Relaxed crystal structures

EuPt4In (F-43m), relaxed in r2SCAN:
{"group": "F-43m", "cell": {"a": 7.641}, "sites": [["Eu", "4a", 0, 0, 0], ["Pt", "16e", 0.6244, 0.6244, 0.6244], ["In", "4c", 0.25, 0.25, 0.25]]}

EuPtSb (F-43m), relaxed in r2SCAN:
{"group": "F-43m", "cell": {"a": 6.74}, "sites": [["Eu", "4a", 0, 0, 0], ["Pt", "4c", 0.25, 0.25, 0.25], ["Sb", "4b", 0.5, 0.5, 0.5]]}

LaPtSb (F-43m), no spin, relaxed in r2SCAN:
{"group": "F-43m", "cell": {"a": 6.839}, "sites": [["La", "4a", 0, 0, 0], ["Pt", "4c", 0.25, 0.25, 0.25], ["Sb", "4b", 0.5, 0.5, 0.5]]}

HfPtSb (F-43m), relaxed in r2SCAN:
{"group": "F-43m", "cell": {"a": 6.399}, "sites": [["Hf", "4a", 0, 0, 0], ["Pt", "4c", 0.25, 0.25, 0.25], ["Sb", "4b", 0.5, 0.5, 0.5]]}

HfPtSn (F-43m), no spin, relaxed in r2SCAN:
{"group": "F-43m", "cell": {"a": 6.344}, "sites": [["Hf", "4a", 0, 0, 0], ["Pt", "4c", 0.25, 0.25, 0.25], ["Sn", "4b", 0.5, 0.5, 0.5]]}

PtAlSb (F-43m), relaxed in r2SCAN:
{"group": "F-43m", "cell": {"a": 6.214}, "sites": [["Al", "4a", 0, 0, 0], ["Pt", "4c", 0.25, 0.25, 0.25], ["Sb", "4b", 0.5, 0.5, 0.5]]}
